Relaxed structures from a DFT study of Ni substituting for Si at the coincidence interface of Si-terminated NiSi2(111) with Si-terminated 3C-SiC(111)

They can include metastable forms and reference structures, such as a clean host or a free molecule. Learned potentials proposed many of the starting structures, and made any amorphous part.

A periodic cell (C52Ni37Si123), relaxed in r2SCAN with the first 53 atoms held:
212
Lattice="11.424 0 0 -5.712 9.8935 0 0 0 22.908" pbc="T T T"
Ni 3.898 2.085 0.01
Ni 7.672 2.325 0.01
Ni 5.577 5.473 0.01
Ni 0.246 2.235 0.47
Ni -3.891 8.561 0.47
Ni 3.656 8.981 0.47
Ni -1.801 5.4 0.63
Ni 1.938 5.625 0.63
Ni -0.126 8.751 0.63
Si 2.005 0.93 0.915
Si 9.618 1.262 0.915
Si 5.524 7.69 0.915
Si 5.745 1.11 0.989
Si 3.809 4.361 0.989
Si 7.593 4.412 0.989
Si 0.129 4.414 1.189
Si -1.945 7.572 1.189
Si 1.827 7.79 1.189
Si -5.708 9.89 19.834
Si 3.042 0.821 20.099
Si 6.178 1.5 20.095
Si 9.194 2.215 20.099
Si 0.776 2.957 20.073
Si 3.931 3.791 20.095
Si 7.038 4.592 20.095
Si -1.379 5.365 20.126
Si 1.758 6.009 20.126
Si 4.911 6.846 20.099
Si -3.531 7.741 20.073
Si -0.368 8.403 20.126
Si 2.766 9.079 20.073
C 9.785 0.465 20.57
C 1.231 1.185 20.57
C 6.131 8.233 20.57
C 4.431 2.074 20.747
C 7.415 2.792 20.747
C -1.005 3.548 20.674
C 2.133 4.172 20.678
C 5.301 5.017 20.747
C -3.157 5.958 20.678
C 0.004 6.592 20.711
C 3.144 7.24 20.674
C -2.128 8.987 20.674
C 1.035 9.646 20.678
Si -5.708 9.89 22.236
Si 5.716 3.294 22.285
Si -1.512 3.404 22.504
Si 1.989 3.573 22.499
Si -3.604 6.383 22.499
Si 3.522 6.873 22.504
Si -1.999 9.499 22.504
Si 1.626 9.821 22.499
Si 0.004 6.592 22.613
Si 3.829 2.172 2.433
Si 7.633 2.222 2.433
Si 5.688 5.491 2.432
Si 0.049 2.199 2.703
Si -3.822 8.754 2.702
Si 3.79 8.83 2.702
Si -1.853 5.476 2.829
Si 1.901 5.543 2.828
Si -0.033 8.761 2.828
Ni 5.738 1.126 3.323
Ni 3.828 4.357 3.323
Ni 7.582 4.396 3.322
Ni 1.996 1.094 3.395
Ni 9.481 1.173 3.395
Ni 5.671 7.616 3.392
Ni 0.04 4.379 3.586
Ni -1.929 7.668 3.584
Ni 1.905 7.729 3.583
Si 5.716 3.293 4.061
Si -5.709 9.888 4.087
Si 7.611 0.044 4.231
Si -1.913 3.317 4.223
Si 1.955 3.276 4.232
Si 3.799 6.567 4.222
Si 7.582 6.559 4.229
Si -1.872 9.888 4.224
Si 0.005 6.592 4.334
Si 5.701 1.096 5.677
Si 3.819 4.407 5.675
Si 7.628 4.381 5.676
Si 1.946 1.111 5.779
Si 9.494 1.121 5.777
Si 5.711 7.654 5.775
Si 0.036 4.374 5.885
Si -1.931 7.675 5.883
Si 1.91 7.73 5.883
Ni 5.717 3.295 6.28
Ni -5.707 9.891 6.347
Ni 7.549 0.023 6.586
Ni -1.889 3.32 6.563
Ni 1.967 3.342 6.587
Ni 7.634 6.519 6.583
Ni 3.785 6.588 6.56
Ni -1.882 9.868 6.563
Ni 0.005 6.592 6.662
Si 3.938 2.236 7.243
Si 7.52 2.28 7.243
Si 5.691 5.362 7.24
Si 0.054 2.11 7.354
Si -1.883 5.473 7.446
Si 1.916 5.515 7.445
Si -3.903 8.787 7.352
Si -0.021 8.783 7.446
Si 3.858 8.874 7.353
Ni 5.715 3.29 8.764
Si 7.521 0.03 8.932
Si -1.744 3.283 8.891
Si 1.987 3.36 8.933
Si 7.637 6.488 8.93
Si 3.741 6.732 8.889
Si -1.988 9.757 8.892
Si 0.003 6.591 9.007
Ni 3.78 2.061 9.421
Ni 7.748 2.234 9.422
Ni 5.615 5.583 9.417
Ni 0.18 2.195 9.672
Ni -3.895 8.635 9.669
Ni 3.72 8.942 9.671
Ni -1.811 5.383 9.833
Ni 1.956 5.624 9.834
Ni -0.138 8.764 9.836
Si 5.796 1.325 10.199
Si 3.97 4.206 10.198
Si 7.376 4.349 10.198
Si 2.142 0.991 10.335
Si 9.494 1.35 10.335
Si 5.506 7.536 10.335
Si -5.71 9.888 10.319
Si 0.173 4.322 10.452
Si -2.051 7.577 10.452
Si 1.881 7.873 10.454
Si -1.345 5.306 12.422
Si 1.792 6.067 12.422
Si -0.434 8.404 12.421
Si 6.118 1.493 12.545
Si 3.955 3.848 12.545
Si 7.076 4.542 12.545
Si 2.999 0.827 12.588
Si 9.211 2.175 12.588
Si 0.791 3.116 12.564
Si 4.938 6.88 12.588
Si -3.398 7.648 12.565
Si 2.62 9.01 12.564
Si -5.708 9.89 12.655
C 0.004 6.592 13.039
C 2.186 4.32 13.149
C -3.055 5.838 13.149
C 0.881 9.618 13.149
C 9.64 0.411 13.21
C 1.258 1.337 13.21
C 4.366 2.057 13.155
C 7.462 2.744 13.156
C -0.965 3.529 13.166
C 5.32 5.081 13.155
C 3.141 7.283 13.167
C 6.251 8.133 13.21
C -2.163 8.963 13.166
Si 0.004 6.592 14.991
Si 9.649 0.461 15.086
Si 1.296 1.305 15.087
Si 4.383 2.041 15.067
Si 7.467 2.767 15.067
Si -0.919 3.549 15.054
Si 2.188 4.319 15.056
Si 5.297 5.074 15.067
Si -3.056 5.837 15.057
Si 3.101 7.314 15.054
Si 6.203 8.116 15.086
Si -2.169 8.913 15.053
Si 0.881 9.62 15.056
C 0.417 4.821 15.649
C -1.736 7.119 15.649
C 1.331 7.836 15.648
C 4.848 0.266 15.682
C 7.901 0.987 15.685
C -0.479 1.78 15.651
C 2.626 2.556 15.685
C 5.716 3.294 15.679
C 8.773 4.057 15.682
C 3.527 5.56 15.682
C 6.622 6.34 15.686
C 4.413 8.579 15.651
C -3.921 9.416 15.651
Si -0.476 1.777 17.527
Si 4.414 8.584 17.527
Si -3.926 9.415 17.527
Si 4.842 0.261 17.584
Si 7.908 0.982 17.581
Si 2.618 2.552 17.581
Si 5.716 3.294 17.587
Si 8.78 4.054 17.584
Si 0.415 4.82 17.569
Si 3.526 5.567 17.584
Si 6.622 6.348 17.581
Si -1.737 7.123 17.569
Si 1.334 7.834 17.569
C -5.708 9.89 18.006
C 3.086 0.797 18.185
C 6.154 1.514 18.2
C 9.193 2.266 18.185
C 0.826 3.036 18.165
C 3.956 3.805 18.2
C 7.038 4.563 18.2
C -1.339 5.343 18.204
C 1.757 6.054 18.204
C 4.868 6.82 18.185
C -3.487 7.658 18.165
C -0.407 8.38 18.204
C 2.673 9.083 18.165

A periodic cell (C52Ni37Si123), relaxed in r2SCAN with the first 53 atoms held:
212
Lattice="11.424 0 0 -5.712 9.8935 0 0 0 22.908" pbc="T T T"
Ni 3.898 2.085 0.01
Ni 7.672 2.325 0.01
Ni 5.577 5.473 0.01
Ni 0.246 2.235 0.47
Ni -3.891 8.561 0.47
Ni 3.656 8.981 0.47
Ni -1.801 5.4 0.63
Ni 1.938 5.625 0.63
Ni -0.126 8.751 0.63
Si 2.005 0.93 0.915
Si 9.618 1.262 0.915
Si 5.524 7.69 0.915
Si 5.745 1.11 0.989
Si 3.809 4.361 0.989
Si 7.593 4.412 0.989
Si 0.129 4.414 1.189
Si -1.945 7.572 1.189
Si 1.827 7.79 1.189
Si -5.708 9.89 19.834
Si 3.042 0.821 20.099
Si 6.178 1.5 20.095
Si 9.194 2.215 20.099
Si 0.776 2.957 20.073
Si 3.931 3.791 20.095
Si 7.038 4.592 20.095
Si -1.379 5.365 20.126
Si 1.758 6.009 20.126
Si 4.911 6.846 20.099
Si -3.531 7.741 20.073
Si -0.368 8.403 20.126
Si 2.766 9.079 20.073
C 9.785 0.465 20.57
C 1.231 1.185 20.57
C 6.131 8.233 20.57
C 4.431 2.074 20.747
C 7.415 2.792 20.747
C -1.005 3.548 20.674
C 2.133 4.172 20.678
C 5.301 5.017 20.747
C -3.157 5.958 20.678
C 0.004 6.592 20.711
C 3.144 7.24 20.674
C -2.128 8.987 20.674
C 1.035 9.646 20.678
Si -5.708 9.89 22.236
Si 5.716 3.294 22.285
Si -1.512 3.404 22.504
Si 1.989 3.573 22.499
Si -3.604 6.383 22.499
Si 3.522 6.873 22.504
Si -1.999 9.499 22.504
Si 1.626 9.821 22.499
Si 0.004 6.592 22.613
Si 3.831 2.174 2.428
Si 7.631 2.223 2.428
Si 5.688 5.488 2.427
Si 0.047 2.201 2.699
Si -3.82 8.752 2.698
Si 3.787 8.826 2.698
Si -1.866 5.47 2.828
Si 1.913 5.533 2.827
Si -0.032 8.775 2.828
Ni 5.736 1.149 3.348
Ni 3.849 4.348 3.348
Ni 7.564 4.383 3.347
Ni 2 1.099 3.385
Ni 9.475 1.173 3.385
Ni 5.673 7.609 3.384
Ni 0.039 4.383 3.572
Ni -1.927 7.667 3.571
Ni 1.9 7.726 3.571
Si -5.709 9.887 4.062
Si 7.609 0.039 4.219
Si -1.909 3.318 4.211
Si 1.952 3.281 4.221
Si 5.717 3.293 4.158
Si 3.795 6.57 4.211
Si 7.587 6.558 4.218
Si -1.874 9.884 4.212
Si 0.004 6.591 4.329
Si 5.698 1.115 5.7
Si 3.84 4.401 5.699
Si 7.616 4.367 5.698
Si 1.93 1.109 5.752
Si 9.505 1.107 5.751
Si 5.719 7.668 5.75
Si 0.032 4.381 5.869
Si -1.921 7.676 5.868
Si 1.908 7.721 5.868
Ni -5.706 9.889 6.319
Ni -1.882 3.317 6.538
Ni 5.719 3.294 6.483
Ni 3.785 6.594 6.538
Ni -1.886 9.863 6.538
Ni 7.541 0.007 6.561
Ni 1.96 3.358 6.561
Ni 7.654 6.517 6.56
Ni 0.006 6.592 6.671
Si 3.828 2.173 7.229
Si 7.631 2.216 7.23
Si 5.693 5.488 7.227
Si 0.047 2.12 7.316
Si -3.888 8.788 7.316
Si 3.855 8.861 7.316
Si -1.873 5.462 7.465
Si 1.923 5.526 7.464
Si -0.033 8.783 7.465
Si 5.718 3.293 8.833
Si 7.508 0.038 8.912
Si -1.806 3.278 8.889
Si 2.003 3.371 8.912
Si 7.642 6.471 8.911
Si 3.782 6.678 8.889
Si -1.958 9.818 8.889
Si 0.006 6.591 9.021
Ni 3.845 2.15 9.449
Ni 5.664 5.487 9.448
Ni 7.646 2.243 9.452
Ni 0.162 2.265 9.569
Ni -3.819 8.618 9.569
Ni 3.673 8.889 9.569
Ni -1.777 5.376 9.874
Ni 1.95 5.654 9.872
Ni -0.156 8.744 9.873
Si 2.044 0.941 10.317
Si 5.754 1.176 10.293
Si 9.592 1.289 10.319
Si 3.865 4.32 10.292
Si 7.533 4.385 10.293
Si 5.515 7.649 10.319
Ni -5.707 9.888 10.314
Si 0.2 4.303 10.453
Si -2.074 7.566 10.453
Si 1.888 7.903 10.454
Si -1.351 5.309 12.433
Si 1.795 6.061 12.433
Si -0.429 8.408 12.433
Si -5.708 9.89 12.539
Si 3.001 0.829 12.553
Si 6.118 1.494 12.595
Si 9.21 2.176 12.554
Si 0.799 3.123 12.573
Si 3.957 3.847 12.594
Si 7.075 4.543 12.595
Si 4.939 6.879 12.554
Si -3.397 7.64 12.573
Si 2.612 9.014 12.573
C 0.005 6.592 13.043
C 9.645 0.41 13.18
C 1.254 1.334 13.18
C 4.364 2.057 13.168
C 7.464 2.742 13.168
C -0.964 3.533 13.162
C 2.185 4.323 13.173
C 5.322 5.085 13.168
C -3.051 5.839 13.174
C 3.139 7.283 13.162
C 6.25 8.139 13.18
C -2.161 8.961 13.161
C 0.88 9.615 13.173
Si 0.004 6.592 14.997
Si 9.655 0.461 15.064
Si 1.293 1.3 15.064
Si 4.379 2.04 15.077
Si 7.471 2.764 15.078
Si -0.92 3.549 15.05
Si 2.185 4.32 15.071
Si 5.299 5.079 15.078
Si -3.054 5.84 15.071
Si 3.102 7.314 15.051
Si 6.201 8.123 15.064
Si -2.17 8.914 15.05
Si 0.882 9.617 15.071
C -0.479 1.779 15.64
C 4.414 8.581 15.641
C -3.922 9.417 15.641
C 4.847 0.265 15.688
C 7.907 0.984 15.685
C 2.62 2.553 15.685
C 5.716 3.294 15.685
C 8.774 4.057 15.688
C 0.415 4.822 15.655
C 3.527 5.562 15.688
C 6.622 6.346 15.686
C -1.734 7.122 15.655
C 1.332 7.833 15.655
Si -0.476 1.776 17.52
Si 4.415 8.585 17.521
Si -3.928 9.416 17.52
Si 4.841 0.261 17.587
Si 7.912 0.981 17.58
Si 2.614 2.55 17.58
Si 5.716 3.294 17.589
Si 8.781 4.053 17.587
Si 0.413 4.819 17.573
Si 3.527 5.569 17.587
Si 6.622 6.353 17.58
Si -1.736 7.125 17.573
Si 1.335 7.833 17.573
C -5.708 9.89 18.003
C 3.085 0.796 18.185
C 6.155 1.514 18.201
C 9.195 2.265 18.185
C 0.825 3.035 18.165
C 3.955 3.804 18.201
C 7.038 4.564 18.201
C -1.34 5.344 18.207
C 1.757 6.053 18.207
C 4.868 6.822 18.185
C -3.487 7.66 18.165
C -0.406 8.38 18.207
C 2.675 9.082 18.165

A periodic cell (C52Ni37Si123), relaxed in r2SCAN with the first 53 atoms held:
212
Lattice="11.424 0 0 -5.712 9.8935 0 0 0 22.908" pbc="T T T"
Ni 3.898 2.085 0.01
Ni 7.672 2.325 0.01
Ni 5.577 5.473 0.01
Ni 0.246 2.235 0.47
Ni -3.891 8.561 0.47
Ni 3.656 8.981 0.47
Ni -1.801 5.4 0.63
Ni 1.938 5.625 0.63
Ni -0.126 8.751 0.63
Si 2.005 0.93 0.915
Si 9.618 1.262 0.915
Si 5.524 7.69 0.915
Si 5.745 1.11 0.989
Si 3.809 4.361 0.989
Si 7.593 4.412 0.989
Si 0.129 4.414 1.189
Si -1.945 7.572 1.189
Si 1.827 7.79 1.189
Si -5.708 9.89 19.834
Si 3.042 0.821 20.099
Si 6.178 1.5 20.095
Si 9.194 2.215 20.099
Si 0.776 2.957 20.073
Si 3.931 3.791 20.095
Si 7.038 4.592 20.095
Si -1.379 5.365 20.126
Si 1.758 6.009 20.126
Si 4.911 6.846 20.099
Si -3.531 7.741 20.073
Si -0.368 8.403 20.126
Si 2.766 9.079 20.073
C 9.785 0.465 20.57
C 1.231 1.185 20.57
C 6.131 8.233 20.57
C 4.431 2.074 20.747
C 7.415 2.792 20.747
C -1.005 3.548 20.674
C 2.133 4.172 20.678
C 5.301 5.017 20.747
C -3.157 5.958 20.678
C 0.004 6.592 20.711
C 3.144 7.24 20.674
C -2.128 8.987 20.674
C 1.035 9.646 20.678
Si -5.708 9.89 22.236
Si 5.716 3.294 22.285
Si -1.512 3.404 22.504
Si 1.989 3.573 22.499
Si -3.604 6.383 22.499
Si 3.522 6.873 22.504
Si -1.999 9.499 22.504
Si 1.626 9.821 22.499
Si 0.004 6.592 22.613
Si 3.81 2.167 2.438
Si 7.605 2.217 2.432
Si 5.662 5.485 2.426
Si 0.022 2.195 2.702
Si -3.845 8.745 2.7
Si 3.757 8.818 2.701
Si -1.894 5.468 2.828
Si 1.882 5.529 2.828
Si -0.062 8.765 2.829
Ni 3.812 4.349 3.346
Ni 7.531 4.382 3.335
Ni 1.97 1.088 3.395
Ni 5.708 1.132 3.353
Ni 9.448 1.162 3.38
Ni 5.64 7.604 3.382
Ni 0.012 4.375 3.569
Ni -1.956 7.662 3.582
Ni 1.871 7.716 3.574
Si 5.678 3.281 4.13
Si 5.684 9.879 4.072
Si 7.574 0.026 4.231
Si 1.921 3.268 4.229
Si 9.479 3.314 4.192
Si 3.762 6.566 4.221
Si 7.552 6.557 4.214
Si -1.906 9.874 4.242
Si -0.026 6.586 4.333
Si 5.631 1.084 5.72
Si 9.445 1.096 5.747
Si 3.771 4.394 5.704
Si 7.555 4.365 5.68
Si 1.882 1.089 5.773
Si 5.67 7.661 5.753
Si -0.013 4.371 5.867
Si -1.967 7.681 5.887
Si 1.852 7.709 5.881
Ni 5.652 9.876 6.331
Ni 5.648 3.276 6.433
Ni 9.476 3.319 6.504
Ni 1.903 3.327 6.571
Ni 7.603 6.515 6.55
Ni 3.729 6.593 6.553
Ni -1.954 9.849 6.589
Ni 1.775 9.878 6.578
Ni -0.039 6.581 6.668
Si 7.56 2.212 7.181
Si 5.643 5.462 7.18
Si -0.023 2.115 7.292
Si 3.773 2.156 7.273
Si -1.926 5.465 7.437
Si -3.948 8.792 7.351
Si 3.796 8.858 7.359
Si 1.866 5.48 7.463
Si -0.119 8.78 7.503
Si 5.65 3.297 8.785
Si 9.511 3.299 8.846
Si 7.459 0.028 8.923
Si 7.58 6.472 8.898
Si 3.713 6.681 8.892
Si 1.931 3.236 8.977
Si -0.043 6.589 9.015
Si -2.123 9.861 9.1
Ni 7.553 2.261 9.385
Ni 5.602 5.464 9.382
Ni -0.033 2.241 9.537
Ni 3.862 2.186 9.487
Ni -3.996 8.59 9.611
Ni 3.654 8.925 9.689
Ni -1.846 5.392 9.838
Ni 1.904 5.623 9.845
Ni -0.211 8.739 9.894
Si -0.012 0.034 10.246
Si 5.718 1.175 10.302
Si 9.387 1.35 10.313
Si 3.818 4.327 10.29
Si 7.466 4.382 10.276
Si 5.46 7.514 10.327
Si 0.134 4.296 10.425
Si -2.155 7.585 10.427
Ni 2.025 1.063 10.452
Si 1.817 7.853 10.458
Si -1.34 5.305 12.434
Si 1.799 6.069 12.433
Si -0.402 8.407 12.425
Si 3.058 0.828 12.485
Si 0.82 3.112 12.533
Si 0.023 0.002 12.595
Si 6.135 1.497 12.594
Si 9.224 2.175 12.582
Si 3.968 3.848 12.587
Si 7.085 4.545 12.591
Si 4.945 6.884 12.581
Si -3.38 7.651 12.567
Si 2.644 9.019 12.564
C 0.012 6.59 13.042
C 1.294 1.332 13.146
C 9.663 0.416 13.201
C 4.391 2.063 13.173
C 7.479 2.746 13.171
C -0.943 3.526 13.153
C 2.192 4.323 13.159
C 5.332 5.088 13.17
C -3.041 5.842 13.167
C 3.15 7.288 13.166
C 6.266 8.142 13.186
C -2.129 8.964 13.15
C 0.909 9.617 13.167
Si 1.326 1.302 15.047
Si -0.902 3.548 15.044
Si 0.013 6.592 14.995
Si -2.149 8.919 15.039
Si 9.668 0.463 15.076
Si 4.397 2.043 15.073
Si 7.483 2.767 15.08
Si 2.193 4.32 15.061
Si 5.309 5.08 15.079
Si -3.042 5.841 15.067
Si 3.111 7.316 15.054
Si 6.216 8.124 15.069
Si 0.9 9.618 15.067
C -0.454 1.779 15.631
C 4.425 8.581 15.645
C -3.904 9.419 15.635
C 4.864 0.267 15.685
C 7.919 0.987 15.689
C 2.636 2.555 15.68
C 5.729 3.298 15.688
C 8.789 4.058 15.685
C 0.426 4.822 15.652
C 3.535 5.562 15.685
C 6.633 6.347 15.686
C -1.724 7.125 15.652
C 1.342 7.834 15.655
Si -0.461 1.776 17.515
Si 4.423 8.585 17.523
Si -3.917 9.418 17.517
Si 4.85 0.262 17.584
Si 7.919 0.982 17.582
Si 2.623 2.551 17.576
Si 5.724 3.296 17.59
Si 8.79 4.054 17.585
Si 0.42 4.82 17.57
Si 3.532 5.569 17.585
Si 6.63 6.353 17.581
Si -1.73 7.127 17.57
Si 1.341 7.834 17.572
C -5.699 9.89 18.002
C 3.093 0.798 18.183
C 6.161 1.516 18.202
C 9.205 2.266 18.182
C 0.833 3.036 18.164
C 3.961 3.805 18.201
C 7.046 4.565 18.201
C -1.333 5.345 18.206
C 1.762 6.054 18.206
C 4.874 6.821 18.185
C -3.482 7.662 18.164
C -0.4 8.381 18.207
C 2.68 9.083 18.166

A periodic cell (C52Ni37Si123), relaxed in r2SCAN with the first 53 atoms held:
212
Lattice="11.424 0 0 -5.712 9.8935 0 0 0 22.908" pbc="T T T"
Ni 3.898 2.085 0.01
Ni 7.672 2.325 0.01
Ni 5.577 5.473 0.01
Ni 0.246 2.235 0.47
Ni -3.891 8.561 0.47
Ni 3.656 8.981 0.47
Ni -1.801 5.4 0.63
Ni 1.938 5.625 0.63
Ni -0.126 8.751 0.63
Si 2.005 0.93 0.915
Si 9.618 1.262 0.915
Si 5.524 7.69 0.915
Si 5.745 1.11 0.989
Si 3.809 4.361 0.989
Si 7.593 4.412 0.989
Si 0.129 4.414 1.189
Si -1.945 7.572 1.189
Si 1.827 7.79 1.189
Si -5.708 9.89 19.834
Si 3.042 0.821 20.099
Si 6.178 1.5 20.095
Si 9.194 2.215 20.099
Si 0.776 2.957 20.073
Si 3.931 3.791 20.095
Si 7.038 4.592 20.095
Si -1.379 5.365 20.126
Si 1.758 6.009 20.126
Si 4.911 6.846 20.099
Si -3.531 7.741 20.073
Si -0.368 8.403 20.126
Si 2.766 9.079 20.073
C 9.785 0.465 20.57
C 1.231 1.185 20.57
C 6.131 8.233 20.57
C 4.431 2.074 20.747
C 7.415 2.792 20.747
C -1.005 3.548 20.674
C 2.133 4.172 20.678
C 5.301 5.017 20.747
C -3.157 5.958 20.678
C 0.004 6.592 20.711
C 3.144 7.24 20.674
C -2.128 8.987 20.674
C 1.035 9.646 20.678
Si -5.708 9.89 22.236
Si 5.716 3.294 22.285
Si -1.512 3.404 22.504
Si 1.989 3.573 22.499
Si -3.604 6.383 22.499
Si 3.522 6.873 22.504
Si -1.999 9.499 22.504
Si 1.626 9.821 22.499
Si 0.004 6.592 22.613
Si 3.816 2.164 2.438
Si 7.61 2.216 2.434
Si 5.67 5.482 2.43
Si 0.019 2.184 2.7
Si -3.844 8.739 2.698
Si 3.762 8.818 2.702
Si -1.893 5.461 2.824
Si 1.888 5.524 2.828
Si -0.053 8.761 2.83
Ni 5.717 1.125 3.347
Ni 3.82 4.343 3.348
Ni 7.544 4.38 3.341
Ni 1.972 1.079 3.385
Ni 9.448 1.16 3.397
Ni 5.648 7.604 3.386
Ni 0.006 4.365 3.557
Ni -1.951 7.656 3.565
Ni 1.876 7.713 3.576
Si 5.696 3.276 4.128
Si 5.683 9.876 4.082
Si 7.582 0.022 4.248
Si 1.92 3.263 4.204
Si 9.484 3.304 4.219
Si 3.771 6.566 4.22
Si 7.56 6.553 4.215
Si -1.897 9.869 4.218
Si -0.024 6.575 4.318
Si 5.666 1.087 5.708
Si 3.792 4.391 5.697
Si 7.579 4.354 5.697
Si 1.886 1.076 5.752
Si 9.445 1.086 5.776
Si 5.675 7.653 5.759
Si -0.02 4.355 5.851
Si -1.952 7.661 5.863
Si 1.862 7.718 5.879
Ni 5.658 9.868 6.349
Ni 5.68 3.276 6.424
Ni 1.903 3.325 6.534
Ni -1.923 9.835 6.547
Ni 9.495 3.296 6.554
Ni 7.619 6.511 6.553
Ni -0.035 6.56 6.641
Ni 3.736 6.594 6.555
Ni 1.784 9.88 6.603
Si 3.803 2.162 7.171
Si 5.655 5.446 7.173
Si -0.001 2.095 7.327
Si 7.562 2.201 7.257
Si -3.926 8.784 7.323
Si -1.916 5.452 7.449
Si 1.871 5.493 7.415
Si 3.784 8.866 7.4
Si -0.074 8.746 7.495
Si 5.648 3.224 8.848
Si -1.859 3.266 8.892
Si 1.888 3.353 8.881
Si 7.584 6.488 8.895
Si 3.716 6.679 8.891
Si -1.933 9.828 8.938
Si 7.374 0.059 9.043
Si -0.046 6.541 8.986
Ni 3.716 2.195 9.351
Ni 5.61 5.452 9.366
Ni 7.595 2.304 9.464
Ni 0.084 2.166 9.626
Ni -3.949 8.658 9.601
Ni 3.625 8.915 9.733
Ni 1.907 5.587 9.8
Ni -1.833 5.358 9.854
Ni -0.243 8.607 9.909
Ni 5.659 1.14 10.225
Si 2.12 1.004 10.312
Si 9.39 1.338 10.348
Si 3.826 4.295 10.255
Si 7.465 4.415 10.286
Si 5.478 7.484 10.315
Si 5.662 9.871 10.313
Si 0.141 4.275 10.451
Si -2.184 7.54 10.452
Si 1.797 7.8 10.451
Si 6.162 1.5 12.427
Si -1.343 5.314 12.447
Si 1.791 6.09 12.446
Si -0.399 8.428 12.392
Si 2.66 9.03 12.549
Si 0.019 0.003 12.649
Si 3.015 0.829 12.555
Si 9.227 2.183 12.599
Si 0.804 3.129 12.579
Si 3.964 3.853 12.565
Si 7.091 4.543 12.597
Si 4.951 6.885 12.586
Si -3.384 7.637 12.589
C 0.004 6.603 13.047
C 4.389 2.058 13.113
C -2.142 8.965 13.15
C 0.922 9.63 13.125
C 9.667 0.423 13.222
C 1.275 1.344 13.199
C 7.48 2.745 13.161
C -0.95 3.539 13.177
C 2.193 4.337 13.159
C 5.33 5.086 13.163
C -3.043 5.839 13.188
C 3.156 7.297 13.162
C 6.264 8.136 13.206
Si 4.405 2.039 15.042
Si 0.01 6.599 14.995
Si -2.153 8.917 15.042
Si 0.902 9.629 15.036
Si 9.665 0.467 15.091
Si 1.31 1.309 15.079
Si 7.478 2.764 15.066
Si -0.909 3.555 15.064
Si 2.195 4.327 15.063
Si 5.305 5.08 15.074
Si -3.045 5.839 15.08
Si 3.111 7.323 15.052
Si 6.214 8.12 15.085
C 1.341 7.842 15.644
C -3.908 9.42 15.645
C 4.866 0.269 15.668
C 7.915 0.99 15.687
C -0.464 1.786 15.653
C 2.641 2.558 15.675
C 5.725 3.296 15.675
C 8.782 4.057 15.693
C 0.426 4.828 15.656
C 3.535 5.567 15.685
C 6.629 6.344 15.692
C -1.727 7.126 15.656
C 4.424 8.583 15.652
Si -0.467 1.78 17.528
Si 4.42 8.586 17.528
Si -3.918 9.418 17.523
Si 4.851 0.264 17.575
Si 7.915 0.984 17.58
Si 2.627 2.553 17.574
Si 5.721 3.295 17.583
Si 8.786 4.054 17.589
Si 0.42 4.823 17.573
Si 3.531 5.572 17.586
Si 6.627 6.351 17.585
Si -1.73 7.128 17.573
Si 1.339 7.839 17.567
C -5.701 9.891 18.006
C 3.094 0.798 18.181
C 6.159 1.516 18.199
C 9.2 2.266 18.187
C 0.834 3.038 18.165
C 3.961 3.808 18.199
C 7.042 4.564 18.202
C -1.335 5.346 18.208
C 1.762 6.058 18.206
C 4.872 6.823 18.188
C -3.483 7.661 18.167
C -0.401 8.384 18.204
C 2.678 9.085 18.166
